Relaxed structures: NiAl(110) on TiC(001) (rock salt structure)

The metal film is strained to fit the substrate, and the learned potential PET-MAD placed it. DFT then relaxed the substrate's upper half and the film's two nearest planes, with the rest of the film rigid.

The substrate's slab alone (24 C and 24 Ti atoms), relaxed in r2SCAN+rVV10:
48
Lattice="3.0553 6.1106 0 -6.1106 6.1106 0 0 0 25.8571" pbc="T T F"
C -1.527 1.527 5.5
C -4.583 4.582 5.5
C -1.527 4.582 5.5
C 1.528 4.582 5.5
C -4.583 7.637 5.5
C -1.527 7.637 5.5
Ti 0 0 5.599
Ti -3.055 3.055 5.599
Ti 0 3.055 5.599
Ti -3.055 6.11 5.599
Ti 0 6.11 5.599
Ti -3.055 9.166 5.599
C 0 0 7.687
Ti -1.528 1.528 7.687
C -3.055 3.055 7.687
C 0 3.055 7.687
Ti -4.583 4.583 7.687
Ti -1.528 4.583 7.687
Ti 1.528 4.583 7.687
C -3.055 6.111 7.687
C 0 6.111 7.687
Ti -4.583 7.638 7.687
Ti -1.528 7.638 7.687
C -3.055 9.166 7.687
Ti 0 0 9.826
C -1.528 1.528 9.841
Ti -3.055 3.055 9.826
Ti 0 3.055 9.826
C -4.583 4.583 9.841
C -1.528 4.583 9.841
C 1.528 4.583 9.841
Ti -3.055 6.111 9.826
Ti 0 6.111 9.826
C -4.583 7.638 9.841
C -1.528 7.638 9.841
Ti -3.055 9.166 9.826
Ti -1.528 1.528 11.924
Ti -4.583 4.583 11.924
Ti -1.528 4.583 11.924
Ti 1.528 4.583 11.924
Ti -4.583 7.639 11.924
Ti -1.528 7.639 11.924
C 0 0.001 12.029
C -3.056 3.056 12.029
C 0 3.056 12.029
C -3.056 6.111 12.029
C 0 6.111 12.029
C -3.056 9.166 12.029

The strained film alone (20 Al and 20 Ni atoms), relaxed in r2SCAN+rVV10:
40
Lattice="3.0553 6.1106 0 -6.1106 6.1106 0 0 0 25.8571" pbc="T T F"
Al -0.274 1.337 14.154
Al -2.108 5.004 14.154
Al 0.337 6.226 14.154
Al -3.941 8.67 14.154
Al -1.496 9.892 14.154
Ni -2.413 2.559 14.344
Ni 0.031 3.781 14.344
Ni 2.475 5.003 14.344
Ni -4.246 6.226 14.344
Ni -1.802 7.448 14.344
Ni 0.948 1.948 16.311
Al -1.191 3.17 16.296
Ni -3.33 4.392 16.311
Al 1.253 4.392 16.296
Al -5.468 5.614 16.296
Ni -0.885 5.614 16.311
Al -3.024 6.836 16.296
Ni 1.559 6.836 16.311
Al -0.58 8.058 16.296
Ni -2.718 9.28 16.311
Al -0.274 1.336 18.35
Ni -2.413 2.558 18.35
Ni 0.032 3.78 18.35
Al -2.107 5.002 18.35
Ni 2.476 5.002 18.35
Ni -4.246 6.224 18.35
Al 0.337 6.224 18.35
Ni -1.802 7.446 18.35
Al -3.94 8.668 18.35
Al -1.496 9.891 18.35
Ni 0.948 1.947 20.37
Al -1.19 3.169 20.37
Ni -3.329 4.391 20.37
Al 1.254 4.391 20.37
Al -5.468 5.613 20.37
Ni -0.885 5.613 20.37
Al -3.024 6.835 20.37
Ni 1.559 6.835 20.37
Al -0.579 8.057 20.37
Ni -2.718 9.28 20.37
